Relaxed point defects in Cd5Mg2Zn2S9 (C2)

Each is one defect in a periodic cell, named by the atoms that it adds and removes. Nearby atoms may have rearranged, and its site needn't be the most stable one. Unless it was free, the lattice is the bulk crystal's, which may come from another functional.

S in place of one Zn atom (Cd15Mg6S28Zn5, charge +3, atomic moments summing to 0.7 μB), loosely relaxed in r2SCAN+rVV10:
54
Lattice="-6.3454 8.5618 -0.0172 -6.3454 -8.5618 -0.0172 -3.7764 0 11.4493" pbc="T T T"
Cd -6.326 -2.796 -0.018
S -10.698 -1.503 0.647
S -4.404 1.317 0.649
S -4.519 -4.403 0.73
Cd -8.778 5.471 1.106
Cd -8.738 -0.029 1.292
Cd -2.656 2.933 1.321
S -6.881 4.157 2.02
S -6.973 -7.399 2.071
S -6.817 -1.477 2.092
Mg -5.053 5.645 2.446
Mg -5.06 0.097 2.58
Mg -11.357 2.853 2.663
S -9.443 -4.1 3.233
S -2.806 -1.25 3.154
S -9.414 1.544 3.163
S -7.539 8.498 3.691
Zn -7.599 -2.806 3.827
Zn -7.565 2.812 3.798
S -12.279 -1.27 4.226
S -5.797 -4.19 4.367
S -5.77 1.476 4.392
Cd -9.962 0.144 5.14
Cd -3.884 2.952 5.116
Cd -10.136 5.619 5.211
S -8.287 -1.604 5.704
S -8.231 4.085 5.651
S -8.365 -7.085 6.012
Cd -6.415 -0.007 6.34
Cd -6.327 -5.607 6.399
Cd -6.487 5.665 6.46
S -4.37 -1.346 7.034
S -10.731 -4.126 7.055
S -10.714 1.524 7.052
Zn -8.884 -2.82 7.619
Zn -8.873 2.856 7.582
Zn -2.584 -0.043 7.711
S -13.383 -1.251 8.208
S -7.03 1.597 8.18
S -7.068 -4.104 8.258
Mg -5.05 -2.867 8.815
Mg -11.397 0.019 8.83
Mg -5.083 2.881 8.829
S -9.518 4.251 9.332
S -9.567 -7.143 9.386
S -9.56 -1.459 9.369
Cd -7.621 -0.004 10.019
Cd -7.601 -5.722 10.128
Cd -7.554 5.646 10.081
S -5.713 -1.519 10.712
S -12.014 1.366 10.725
S -11.959 -4.372 10.774
Cd -10.037 8.375 11.246
Cd -10.075 2.823 11.349

Mg in place of one S atom (Cd15Mg7S26Zn6, charge +2), relaxed in r2SCAN+rVV10:
54
Lattice="-6.3454 8.5618 -0.0172 -6.3454 -8.5618 -0.0172 -3.7764 0 11.4493" pbc="T T T"
Cd -6.251 -2.808 0.018
Cd -6.145 2.226 0.239
S -4.497 -4.429 0.726
S -10.914 -1.516 0.686
Cd -8.806 5.545 1.277
Cd -8.981 -0.054 1.363
Cd -8.459 -5.43 1.533
S -6.886 4.017 1.946
S -6.922 -7.24 2.081
S -7 -1.515 2.061
Mg -5.177 5.634 2.559
Mg -11.397 2.805 2.652
Mg -5.139 -0.209 2.818
S -3.079 -1.356 3.162
S -9.502 -4.079 3.273
S -9.455 1.513 3.261
Zn -7.606 2.792 3.806
Zn -7.615 -2.845 3.927
Zn -7.631 8.513 3.871
S -12.155 -1.407 4.315
S -5.811 -4.225 4.393
S -5.759 1.467 4.401
Cd -10.085 -5.727 5.115
Cd -10.165 -0.054 5.116
Cd -10.125 5.691 5.092
S -8.223 4.102 5.649
S -8.228 -7.309 5.703
S -8.237 -1.569 5.771
Cd -6.343 5.665 6.294
Cd -6.358 -5.713 6.374
Cd -6.329 -0.047 6.381
S -10.655 -4.196 7.041
S -4.338 -1.413 7.116
S -10.689 1.477 7.067
Zn -8.914 2.88 7.475
Zn -8.82 -2.876 7.62
Zn -2.536 -0.01 7.567
S -13.344 -1.257 8.086
S -7.006 -4.159 8.266
S -7.046 1.579 8.303
Mg -11.264 -5.745 8.748
Mg -11.404 -0.012 8.838
Mg -5.116 -2.81 8.955
S -9.502 -7.24 9.374
S -9.562 -1.5 9.391
S -9.528 4.185 9.434
Cd -14.059 -2.597 10.012
Cd -13.932 2.812 10.118
Mg -7.668 2.888 10.228
Cd -7.962 0.105 10.547
S -12.088 -4.346 10.686
S -5.893 -1.409 10.803
S -12.048 1.261 10.781
Cd -3.896 -0.007 11.422

Mg in place of one S atom (Cd15Mg7S26Zn6, charge +4), relaxed in r2SCAN+rVV10:
54
Lattice="-6.3454 8.5618 -0.0172 -6.3454 -8.5618 -0.0172 -3.7764 0 11.4493" pbc="T T T"
Cd -6.343 2.928 -0.017
S -4.468 -4.226 0.744
S -10.772 -1.378 0.658
S -4.464 1.389 0.669
Cd -2.617 2.966 1.178
Cd -8.78 0.049 1.342
Cd -8.838 5.751 1.278
S -6.992 -7.036 1.94
S -6.866 -1.422 2.083
S -6.932 4.312 2.062
Mg -11.443 -2.749 2.519
Mg -11.397 2.845 2.505
Mg -5.058 0.094 2.588
S -9.455 -4.008 3.076
S -9.451 1.633 3.221
Zn -7.344 8.343 3.202
S -3.056 -1.215 3.417
Zn -7.674 -2.723 3.798
Zn -7.637 2.939 3.794
S -6.089 -4.396 4.308
S -5.846 1.538 4.369
S -12.231 -1.367 4.506
Cd -4.09 -3.153 4.84
Cd -4.098 3.174 4.829
Cd -10.084 0.059 5.062
S -8.234 -1.539 5.702
S -8.235 4.334 5.705
Mg -8.222 6.986 5.698
Cd -6.389 0.064 6.341
Cd -12.385 -3.175 6.607
Cd -12.374 3.166 6.558
S -4.24 -1.362 6.905
S -10.616 1.542 7.032
S -10.367 -4.406 7.086
Zn -8.787 -2.729 7.605
Zn -8.824 2.94 7.617
S -13.397 -1.216 7.99
S -7.012 1.628 8.189
Zn -9.111 8.333 8.2
S -7.005 -4.016 8.321
Mg -11.397 0.1 8.818
Mg -5.022 -2.752 8.89
Mg -5.059 2.837 8.894
S -9.597 -1.425 9.317
S -9.533 4.311 9.349
S -9.472 -7.049 9.463
Cd -7.687 0.044 10.065
Cd -7.631 5.747 10.141
Cd -13.846 2.963 10.221
S -11.995 -4.228 10.649
S -5.697 -1.382 10.749
S -11.996 1.391 10.738
Cd -10.127 -8.496 11.428
Cd -10.123 -2.732 11.426

Mg in place of one S atom (Cd15Mg7S26Zn6, charge -2), relaxed in r2SCAN+rVV10:
54
Lattice="-6.3454 8.5618 -0.0172 -6.3454 -8.5618 -0.0172 -3.7764 0 11.4493" pbc="T T T"
S -4.415 -4.311 0.632
S -10.738 -1.491 0.71
Cd -2.747 2 1.019
Cd -8.755 0.032 1.231
Cd -8.801 5.743 1.208
S -6.834 -1.437 1.993
Mg -4.913 0.222 1.973
S -6.729 -7.261 2.062
Mg -4.939 3.142 2.235
S -6.912 4.564 2.434
Mg -11.351 2.883 2.514
Mg -11.436 -2.434 2.81
S -3.14 -1.184 3.094
S -9.359 1.619 3.158
S -9.593 -3.931 3.34
Zn -7.577 -2.793 3.742
Zn -7.649 -8.491 3.793
Zn -7.589 2.908 3.939
S -5.711 1.5 4.216
S -5.796 -4.214 4.309
S -12.18 -1.137 4.643
Cd -3.758 -2.8 4.942
Cd -10.093 -5.67 5.144
Cd -10.004 0.111 5.088
S -8.272 -7.293 5.733
S -8.171 -1.545 5.658
S -8.323 4.116 5.797
Cd -6.348 -5.726 6.28
Cd -6.283 0.038 6.32
Cd -6.416 5.675 6.405
S -4.323 -1.436 7.011
S -10.732 -4.234 7.097
S -10.698 1.501 7.069
Zn -8.89 -2.829 7.515
Zn -2.549 -0.045 7.621
Zn -8.858 2.826 7.692
S -7.03 -4.124 8.113
S -7.039 1.492 8.208
S -13.47 -1.387 8.301
Mg -11.45 -0.092 8.779
Mg -11.305 5.557 8.787
Mg -5.147 2.837 8.893
S -9.607 -7.197 9.325
S -9.548 -1.513 9.27
S -9.569 4.026 9.533
Cd -7.694 -5.676 10.006
Cd -7.641 5.504 10.228
Cd -7.713 0.102 10.525
S -5.588 -1.585 10.614
S -12.192 1.327 10.566
S -12.027 -4.498 10.874
Cd -10.17 -2.849 11.347
Cd -9.792 1.979 11.41
Cd -10.104 8.509 11.396

Mg in place of one S atom (Cd15Mg7S26Zn6, charge -4), loosely relaxed in r2SCAN+rVV10:
54
Lattice="-6.3454 8.5618 -0.0172 -6.3454 -8.5618 -0.0172 -3.7764 0 11.4493" pbc="T T T"
Cd -6.306 -2.669 -0.007
S -10.735 -1.377 0.617
S -4.503 -4.355 0.668
Cd -6.002 2.187 0.78
Cd -8.7 0.075 1.277
Cd -2.561 -2.823 1.358
Cd -3.232 1.916 1.651
S -6.894 -7.217 2.067
S -6.947 -1.521 2.189
S -6.993 4.329 2.182
Mg -11.389 -2.823 2.49
Mg -5.139 -5.687 2.579
Mg -5.115 0.077 2.674
S -9.402 -3.987 3.054
S -9.478 1.631 3.173
S -3.142 -1.347 3.366
Zn -7.597 8.531 3.808
Zn -7.675 -2.852 3.922
Zn -7.61 2.87 3.862
S -12.086 -1.348 4.323
S -5.82 -4.242 4.423
Cd -3.805 2.537 4.39
S -6.067 1.317 4.642
Cd -10.073 0.022 5.027
Cd -10.15 5.656 5.163
S -8.268 -7.302 5.672
S -8.205 4.162 5.727
S -8.259 -1.582 5.785
Cd -12.562 -2.898 6.277
Cd -6.411 -5.751 6.37
S -10.58 -4.408 6.675
Cd -6.434 -0.096 6.674
S -10.647 1.532 7.001
S -4.335 -1.421 7.168
Zn -9 -2.947 7.537
Zn -8.822 2.897 7.543
Zn -2.536 0.026 7.565
S -13.287 -1.177 8.038
S -7.037 -4.133 8.204
S -7.028 1.666 8.354
Mg -11.321 -5.598 8.614
Mg -11.31 0.054 8.829
Mg -11.339 5.583 8.911
S -9.533 -1.503 9.234
S -9.594 -7.181 9.313
S -9.38 4.252 9.344
Cd -13.876 -2.65 9.988
Cd -7.637 -5.752 10.093
S -11.96 -4.236 10.511
Mg -7.587 2.755 10.519
S -5.623 -1.6 10.732
S -11.992 1.451 10.66
Cd -8.005 -0.135 11.316
Cd -3.868 0.017 11.446

Mg in place of one S atom (Cd15Mg7S26Zn6, charge +3, atomic moments summing to 0.3 μB), relaxed in r2SCAN+rVV10:
54
Lattice="-6.3454 8.5618 -0.0172 -6.3454 -8.5618 -0.0172 -3.7764 0 11.4493" pbc="T T T"
Cd -6.353 -8.532 -0.014
Cd -6.284 -2.86 0.042
Cd -6.66 2.917 0.085
S -4.488 -4.449 0.697
S -10.843 -1.504 0.703
Cd -8.933 -0.026 1.394
Cd -8.939 5.616 1.386
Cd -8.505 -5.469 1.583
S -6.922 -7.246 2.09
S -7.003 -1.532 2.058
S -6.96 4.204 2.143
Mg -11.407 2.811 2.643
Mg -5.122 5.721 2.61
Mg -5.201 -0.22 2.891
S -3.105 -1.276 3.22
S -9.506 -4.082 3.305
S -9.459 1.538 3.264
Zn -7.617 -2.858 3.929
Zn -13.951 -0.024 3.882
Zn -7.66 2.81 3.894
S -5.804 -4.219 4.383
S -12.146 -1.373 4.366
S -5.797 1.504 4.411
Cd -10.09 -5.747 5.122
Cd -10.148 -0.039 5.111
Cd -10.124 5.684 5.091
S -8.227 -7.301 5.721
S -8.233 4.126 5.725
S -8.242 -1.576 5.773
Cd -6.372 -5.701 6.349
Cd -6.306 -0.077 6.316
Cd -6.341 5.692 6.322
S -10.686 -4.225 7.035
S -4.325 -1.406 7.106
S -10.712 1.479 7.056
Zn -8.946 2.836 7.467
Zn -8.85 -2.937 7.569
Zn -2.523 -0.012 7.57
S -13.348 -1.255 8.128
S -6.998 -4.149 8.254
S -7.039 1.576 8.285
Mg -11.258 -5.73 8.779
Mg -11.401 0.004 8.818
Mg -11.381 5.678 8.862
S -9.515 -7.246 9.363
S -9.638 -1.587 9.364
S -9.454 4.178 9.436
Cd -7.557 -0.393 9.848
Cd -7.613 -5.763 10.086
Cd -13.95 -2.625 10.068
Mg -7.706 2.714 10.352
S -12.115 -4.417 10.719
S -5.65 -1.57 10.834
S -12.051 1.262 10.768

Mg in place of one S atom (Cd15Mg7S26Zn6, charge +1, atomic moments summing to 0.4 μB), relaxed in r2SCAN+rVV10:
54
Lattice="-6.3454 8.5618 -0.0172 -6.3454 -8.5618 -0.0172 -3.7764 0 11.4493" pbc="T T T"
Cd -6.301 -2.814 0.001
Cd -0.083 0.031 0.02
Cd -6.003 1.938 0.627
S -4.483 -4.394 0.709
S -10.875 -1.504 0.66
Cd -8.938 -0.022 1.304
Cd -2.606 2.796 1.331
Cd -8.768 5.511 1.309
S -6.839 3.992 1.99
S -6.999 -7.169 2.067
S -7.045 -1.558 2.075
Mg -5.104 5.62 2.547
Mg -5.111 -5.719 2.631
Mg -5.161 -0.215 2.718
S -9.469 -4.17 3.2
S -3.087 -1.357 3.162
S -9.477 1.547 3.214
Zn -7.616 2.79 3.847
Zn -7.627 8.533 3.826
Zn -7.634 -2.918 3.89
S -12.15 -1.399 4.276
S -5.787 -4.218 4.412
S -5.785 1.416 4.409
Cd -10.115 -5.728 5.071
Cd -10.157 -0.036 5.071
Cd -10.122 5.72 5.114
S -8.241 -7.299 5.682
S -8.258 -1.595 5.735
S -8.21 4.125 5.67
Cd -6.32 5.701 6.289
Cd -6.372 -5.714 6.369
Cd -6.383 -0.051 6.417
S -10.65 -4.205 7.017
S -10.681 1.49 7.031
S -4.342 -1.372 7.133
Zn -8.912 2.894 7.495
Zn -8.83 -2.861 7.623
Zn -2.529 0.036 7.576
S -13.305 -1.181 8.062
S -7.001 -4.144 8.259
S -7.09 1.551 8.395
Mg -11.299 -5.726 8.754
Mg -11.349 0.034 8.854
Mg -5.099 -2.807 8.961
S -9.5 -7.205 9.387
S -9.508 -1.461 9.395
S -9.505 4.237 9.387
Cd -14.003 -2.577 9.962
Cd -13.895 2.819 10.126
Mg -7.703 2.959 10.276
S -12.052 -4.256 10.597
S -5.835 -1.424 10.845
Cd -7.927 0.047 10.77
S -11.937 1.36 10.781

Mg in place of one S atom (Cd15Mg7S26Zn6, charge -1, atomic moments summing to 0.4 μB), relaxed in r2SCAN+rVV10:
54
Lattice="-6.3454 8.5618 -0.0172 -6.3454 -8.5618 -0.0172 -3.7764 0 11.4493" pbc="T T T"
Cd -0.022 -0.019 0
Cd -5.979 2.099 0.013
S -4.417 -4.347 0.643
S -10.774 -1.468 0.711
Cd -2.804 1.928 0.718
Cd -8.819 5.721 1.215
Cd -8.806 0.032 1.257
S -6.894 -1.471 1.993
S -6.905 -7.178 2.05
Mg -5.04 0.15 2.108
Mg -4.928 3.08 2.345
S -6.909 4.5 2.357
Mg -5.069 -5.699 2.536
Mg -11.435 -2.494 2.779
S -3.162 -1.175 3.07
S -9.395 1.624 3.172
S -9.582 -4.014 3.304
Zn -7.596 -2.833 3.772
Zn -1.319 0.072 3.811
Zn -7.62 2.927 3.932
S -5.693 1.533 4.234
S -5.802 -4.216 4.322
S -12.19 -1.157 4.581
Cd -3.77 -2.794 4.932
Cd -10.04 0.102 5.09
Cd -10.064 -5.621 5.243
S -8.274 -7.298 5.744
S -8.197 -1.551 5.656
S -8.314 4.155 5.778
Cd -6.35 -5.731 6.292
Cd -6.266 -0.026 6.29
Cd -6.42 5.716 6.403
S -4.302 -1.451 7.02
S -10.713 -4.144 7.148
S -10.694 1.5 7.074
Zn -8.833 -2.79 7.57
Zn -2.545 -0.037 7.635
Zn -8.856 2.838 7.645
S -7.011 -4.134 8.138
S -7.006 1.522 8.102
S -13.437 -1.347 8.31
Mg -11.415 -0.067 8.81
Mg -11.278 5.528 8.788
Mg -5.123 2.85 8.881
S -9.586 -7.19 9.347
S -9.477 -1.451 9.359
S -9.528 4.001 9.532
Cd -7.641 -5.705 10.024
Cd -7.655 5.559 10.213
Cd -7.559 0.094 10.338
S -5.558 -1.631 10.625
S -12.089 1.346 10.631
S -12.06 -4.475 10.851
Cd -10.158 -2.897 11.365

Mg in place of one S atom (Cd15Mg7S26Zn6, charge -3, atomic moments summing to 0.4 μB), loosely relaxed in r2SCAN+rVV10:
54
Lattice="-6.3454 8.5618 -0.0172 -6.3454 -8.5618 -0.0172 -3.7764 0 11.4493" pbc="T T T"
Cd -6.35 -2.727 0.022
Cd -5.977 2.373 0.539
S -10.803 -1.46 0.609
S -4.505 -4.353 0.691
Cd -8.845 -0.005 1.333
Cd -8.88 5.713 1.309
Cd -3.298 2.052 1.76
S -6.954 -7.179 2.016
S -6.989 4.243 2.134
S -6.964 -1.484 2.177
Mg -5.058 5.678 2.52
Mg -5.154 -5.707 2.583
Mg -5.016 0.009 2.611
S -9.394 -4.019 3.107
S -9.501 1.6 3.214
S -3.091 -1.38 3.343
Zn -7.587 8.55 3.761
Zn -7.646 -2.836 3.92
Zn -7.622 2.835 3.852
S -12.096 -1.358 4.296
S -5.807 -4.235 4.419
S -5.979 1.332 4.517
Cd -3.809 2.683 4.661
Cd -10.098 -0.012 5.074
Cd -10.135 5.655 5.164
S -8.246 -7.306 5.654
S -8.176 4.159 5.684
S -8.24 -1.582 5.792
Cd -12.588 -2.855 6.283
Cd -6.391 -5.744 6.367
Cd -6.393 -0.06 6.559
S -10.604 -4.353 6.77
S -10.65 1.519 7.034
S -4.32 -1.384 7.139
Zn -8.848 -8.534 7.548
Zn -8.817 2.893 7.487
Zn -8.93 -2.945 7.563
S -13.257 -1.154 8.068
S -7.012 -4.155 8.233
S -6.999 1.66 8.292
Mg -11.292 -5.628 8.676
Mg -11.284 0.065 8.89
Mg -11.353 5.654 8.903
S -9.376 4.303 9.249
S -9.539 -7.189 9.329
S -9.573 -1.566 9.268
Cd -13.842 -2.674 9.975
Cd -13.942 2.805 10.128
Mg -7.623 2.738 10.4
S -12.003 -4.328 10.601
S -5.708 -1.534 10.723
S -11.977 1.404 10.784
Cd -8.128 -0.133 11.275
Cd -3.88 0.006 11.436

Cd in place of one S atom (Cd16Mg6S26Zn6, charge +4), relaxed in r2SCAN+rVV10:
54
Lattice="-6.3454 8.5618 -0.0172 -6.3454 -8.5618 -0.0172 -3.7764 0 11.4493" pbc="T T T"
Cd -6.326 -0.084 -0.004
S -10.847 -1.522 0.636
S -4.318 -4.459 0.677
Cd -8.852 5.701 1.378
Cd -9.119 -0.008 1.475
Cd -8.467 -5.426 1.559
S -6.922 -1.499 1.95
S -6.894 -7.217 2.08
S -6.906 4.205 2.094
Mg -11.456 -2.802 2.573
Mg -11.384 2.834 2.605
S -3.008 -1.264 3.228
S -9.492 -4.053 3.3
Mg -5.197 -0.453 3.27
S -9.43 1.597 3.285
Zn -13.9 0.039 3.902
Zn -7.601 2.849 3.868
Zn -7.675 -2.948 4.109
S -5.731 -4.107 4.304
S -5.73 1.567 4.33
S -12.122 -1.353 4.364
Cd -10.163 0.002 5.105
Cd -9.979 5.69 5.115
Cd -10.078 -5.695 5.168
S -8.178 -7.224 5.723
S -8.166 4.104 5.729
S -8.186 -1.453 5.758
Cd -6.311 -5.62 6.272
Cd -6.325 5.716 6.323
Cd -6.31 0.18 6.363
S -4.333 -1.276 6.973
S -10.691 1.552 7.012
S -10.666 -4.178 7.109
Zn -8.788 -2.943 7.412
Zn -8.841 -8.541 7.524
Zn -8.89 2.854 7.538
S -6.94 -4.046 8.184
S -13.399 -1.293 8.158
S -7.041 1.643 8.271
Mg -11.51 0.054 8.647
Mg -11.279 5.789 8.741
Mg -11.354 -5.723 8.842
S -9.515 -7.209 9.331
S -9.477 4.272 9.294
S -9.6 -1.467 9.4
Cd -7.336 -0.366 9.592
Cd -7.716 -5.631 9.938
Cd -13.924 -2.809 10.063
S -12.116 -4.438 10.754
S -5.595 -1.56 10.779
S -12.019 1.341 10.753
Cd -10.564 3.346 11.27
Cd -10.109 -8.489 11.412
Cd -10.062 -3.197 11.369

Cd in place of one S atom (Cd16Mg6S26Zn6, charge -2), relaxed in r2SCAN+rVV10:
54
Lattice="-6.3454 8.5618 -0.0172 -6.3454 -8.5618 -0.0172 -3.7764 0 11.4493" pbc="T T T"
Cd -6.445 -2.906 0.002
Cd -12.6 0.038 0.114
Cd -5.819 2.711 0.537
S -4.461 -4.338 0.648
S -10.688 -1.478 0.732
Cd -2.993 2.627 1.185
Cd -2.559 -2.803 1.314
Cd -8.745 0.045 1.288
S -6.939 -7.084 2.113
S -6.858 -1.453 2.102
S -7.026 4.363 2.234
Mg -5.018 0.316 2.287
Mg -5.061 -5.669 2.585
Mg -11.403 -2.838 2.622
S -3.167 -1.12 3.132
S -9.406 -4.119 3.162
S -9.435 1.597 3.197
Zn -7.599 -8.518 3.802
Zn -7.61 -2.838 3.821
Zn -7.619 2.896 3.913
S -5.821 1.456 4.326
S -5.765 -4.177 4.37
S -12.16 -1.34 4.396
Cd -3.745 -2.755 4.991
Cd -3.797 2.834 4.965
Cd -10.13 0.028 5.06
S -8.277 -7.291 5.717
S -8.256 -1.567 5.683
S -8.316 4.14 5.781
Cd -6.39 -5.691 6.304
Cd -6.382 0.012 6.354
Cd -6.388 5.698 6.369
S -10.721 -4.295 6.954
S -4.388 -1.405 7.041
S -10.723 1.508 7.026
Zn -8.918 -2.889 7.484
Zn -2.653 0.035 7.61
Zn -8.863 2.83 7.683
S -7.058 -4.115 8.179
S -13.547 -1.293 8.184
S -7.038 1.522 8.23
Mg -11.603 0.026 8.744
Mg -5.12 2.885 8.836
Mg -11.309 5.556 8.785
S -9.931 -1.667 9.156
S -9.603 -7.169 9.406
S -9.558 4.052 9.513
Cd -7.596 -5.743 10.069
Cd -7.706 5.657 10.119
S -12.096 -4.362 10.746
S -11.944 1.436 10.703
S -5.322 -1.73 10.761
Cd -6.664 0.508 10.789
Cd -9.285 -0.016 11.018

Cd in place of one S atom (Cd16Mg6S26Zn6, charge -4), loosely relaxed in r2SCAN+rVV10:
54
Lattice="-6.3454 8.5618 -0.0172 -6.3454 -8.5618 -0.0172 -3.7764 0 11.4493" pbc="T T T"
Cd -6.286 -2.673 0.013
Cd -5.671 2.511 0.095
S -11.062 -1.276 0.554
S -4.504 -4.398 0.704
Cd -8.977 -0.031 1.227
Cd -8.797 5.524 1.393
Cd -3.231 2.036 1.988
S -6.825 4.116 2.044
S -7.036 -1.414 2.146
S -6.857 -7.185 2.273
Mg -11.429 -2.774 2.443
Mg -5.024 -0.006 2.586
Mg -5.097 -5.674 2.652
S -9.442 -3.946 3.093
S -9.452 1.601 3.182
S -3.067 -1.42 3.309
Zn -7.566 2.83 3.811
Zn -7.673 -2.785 3.871
Zn -7.599 8.505 3.882
S -5.829 -4.171 4.426
S -12.113 -1.406 4.371
S -5.973 1.305 4.486
Cd -3.838 2.71 4.689
Cd -10.115 0.01 5.036
Cd -10.152 5.703 5.177
S -8.229 4.151 5.646
S -8.299 -7.317 5.715
S -8.236 -1.539 5.753
Cd -6.415 -5.758 6.316
Cd -6.32 5.681 6.374
Cd -6.41 -0.026 6.566
S -10.589 -4.278 6.732
S -10.68 1.518 7.008
S -4.348 -1.349 7.147
Zn -8.912 -2.89 7.522
Zn -8.858 2.936 7.539
Zn -8.864 -8.526 7.625
S -6.93 1.827 8.104
S -7.063 -4.187 8.178
S -13.346 -1.231 8.169
Mg -11.228 -5.509 8.669
Mg -11.349 0.036 8.847
Mg -11.425 5.625 8.82
S -9.532 -1.481 9.192
S -9.542 4.264 9.265
S -9.5 -7.116 9.352
Cd -13.847 2.79 10.139
Cd -7.699 5.776 10.149
S -11.938 -4.109 10.524
Cd -6.822 2.021 10.713
S -5.714 -1.798 10.774
S -11.848 1.417 10.781
Cd -8.098 -0.401 11.321
Cd -4.546 0.391 11.367

Cd in place of one S atom (Cd16Mg6S26Zn6, charge +3, atomic moments summing to 0.5 μB), relaxed in r2SCAN+rVV10:
54
Lattice="-6.3454 8.5618 -0.0172 -6.3454 -8.5618 -0.0172 -3.7764 0 11.4493" pbc="T T T"
Cd -5.95 0.212 0.115
S -10.851 -1.526 0.642
S -4.393 -4.429 0.675
Cd -8.873 5.679 1.347
Cd -9.049 -0.025 1.411
Cd -8.499 -5.441 1.52
S -6.944 -1.492 1.939
S -6.909 -7.218 2.07
S -6.921 4.204 2.08
Mg -11.457 -2.815 2.574
Mg -11.39 2.832 2.6
Mg -5.146 -0.317 3.062
S -3.017 -1.289 3.229
S -9.487 -4.063 3.285
S -9.434 1.575 3.253
Zn -13.905 0.024 3.884
Zn -7.613 2.842 3.862
Zn -7.632 -2.88 3.978
S -5.759 -4.155 4.323
S -12.125 -1.361 4.366
S -5.745 1.554 4.353
Cd -10.152 0.004 5.104
Cd -10.045 5.686 5.107
Cd -10.08 -5.69 5.16
S -8.201 -7.253 5.716
S -8.211 -1.505 5.735
S -8.206 4.101 5.717
Cd -6.34 -5.645 6.299
Cd -6.328 0.086 6.341
Cd -6.349 5.7 6.323
S -4.331 -1.31 7.009
S -10.705 1.528 7.032
S -10.671 -4.175 7.092
Zn -8.815 -2.891 7.503
Zn -8.891 2.839 7.544
Zn -2.506 0.015 7.561
S -6.975 -4.084 8.205
S -13.397 -1.295 8.159
S -7.022 1.629 8.217
Mg -11.473 0.007 8.703
Mg -11.354 -5.717 8.825
Mg -4.995 -2.796 8.786
S -9.512 -7.197 9.34
S -9.507 4.259 9.3
S -9.594 -1.472 9.394
Cd -7.406 -0.205 9.776
Cd -7.648 -5.683 10.008
Cd -7.607 5.744 10.076
S -12.118 -4.431 10.733
S -5.624 -1.537 10.78
S -11.999 1.288 10.757
Cd -10.422 3.212 11.313
Cd -10.111 -8.503 11.407
Cd -10.11 -3.076 11.359

Cd in place of one S atom (Cd16Mg6S26Zn6, charge -1, atomic moments summing to 0.5 μB), relaxed in r2SCAN+rVV10:
54
Lattice="-6.3454 8.5618 -0.0172 -6.3454 -8.5618 -0.0172 -3.7764 0 11.4493" pbc="T T T"
Cd -6.355 -8.539 0.065
Cd -5.612 2.869 0.356
S -4.415 -4.382 0.669
S -10.787 -1.497 0.674
Cd -2.804 2.771 1.165
Cd -8.849 0.009 1.268
Cd -8.835 5.696 1.292
S -6.972 -7.101 2.078
S -7.002 -1.581 2.097
S -6.944 4.261 2.13
Mg -5.142 -0.034 2.535
Mg -11.406 -2.846 2.597
Mg -11.422 2.861 2.572
S -9.451 -4.18 3.172
S -3.125 -1.228 3.17
S -9.442 1.572 3.184
Zn -7.605 -8.518 3.802
Zn -7.638 -2.94 3.876
Zn -7.615 2.864 3.856
S -5.813 1.441 4.339
S -5.762 -4.218 4.385
S -12.152 -1.338 4.352
Cd -3.791 2.812 5.031
Cd -10.098 5.749 5.046
Cd -10.119 0.012 5.063
S -8.258 -7.301 5.712
S -8.252 -1.596 5.688
S -8.273 4.11 5.735
Cd -6.377 -5.705 6.335
Cd -6.375 5.697 6.317
Cd -6.405 -0.001 6.393
S -10.697 -4.245 6.967
S -10.697 1.509 7.018
S -4.379 -1.382 7.059
Zn -8.882 -2.879 7.536
Zn -2.601 0.02 7.607
Zn -8.88 2.867 7.655
S -13.471 -1.291 8.145
S -7.043 -4.134 8.206
S -7.052 1.561 8.261
Mg -11.523 -0.001 8.733
Mg -5.082 2.899 8.812
Mg -11.388 5.67 8.845
S -9.685 -1.508 9.222
S -9.589 -7.179 9.384
S -9.58 4.161 9.454
Cd -13.937 2.794 10.058
Cd -7.656 5.69 10.07
S -12.002 -4.264 10.672
S -5.639 -1.528 10.743
S -11.925 1.394 10.702
Cd -6.923 0.736 10.769
Cd -9.537 0.08 11.281
Cd -10.075 -2.897 11.383

Cd in place of one S atom (Cd16Mg6S26Zn6, charge -3, atomic moments summing to 0.5 μB), loosely relaxed in r2SCAN+rVV10:
54
Lattice="-6.3454 8.5618 -0.0172 -6.3454 -8.5618 -0.0172 -3.7764 0 11.4493" pbc="T T T"
Cd -0.384 0.131 0.006
Cd -6.405 -2.79 0.056
Cd -5.682 2.342 0.267
S -10.965 -1.339 0.614
S -4.5 -4.392 0.695
Cd -8.91 -0.001 1.265
Cd -8.839 5.597 1.364
Cd -3.194 2.46 1.779
S -6.895 4.187 2.058
S -6.993 -7.097 2.178
S -7.007 -1.426 2.159
Mg -5.041 0.121 2.353
Mg -5.14 5.789 2.536
Mg -5.11 -5.698 2.621
S -9.484 -3.932 3.237
S -3.118 -1.252 3.207
S -9.464 1.594 3.205
Zn -7.587 2.873 3.816
Zn -7.622 -8.538 3.857
Zn -7.614 -2.789 3.894
S -5.862 1.386 4.341
S -5.809 -4.192 4.406
S -12.15 -1.328 4.378
Cd -3.852 2.815 4.895
Cd -3.8 -2.781 5.064
Cd -10.1 0.008 5.071
S -8.31 -7.273 5.721
S -8.274 4.191 5.653
S -8.19 -1.512 5.752
Cd -6.383 -5.747 6.325
Cd -6.297 0.009 6.426
Cd -6.384 5.742 6.367
S -10.643 -4.183 6.839
S -10.675 1.508 7.035
S -4.321 -1.402 7.129
Zn -8.849 -2.873 7.509
Zn -2.561 0.054 7.643
Zn -8.856 2.938 7.556
S -6.885 1.837 7.987
S -7.038 -4.179 8.189
S -13.402 -1.224 8.213
Mg -11.274 -5.466 8.744
Mg -11.338 5.549 8.839
Mg -11.394 0.039 8.859
S -9.678 -1.599 9.2
S -9.552 -7.109 9.376
S -9.507 4.115 9.422
Cd -13.865 2.786 10.13
Cd -7.676 5.713 10.141
Cd -6.706 1.594 10.609
S -12.039 -4.277 10.727
S -5.682 -1.763 10.725
S -11.862 1.422 10.791
Cd -8.221 -0.588 11.135
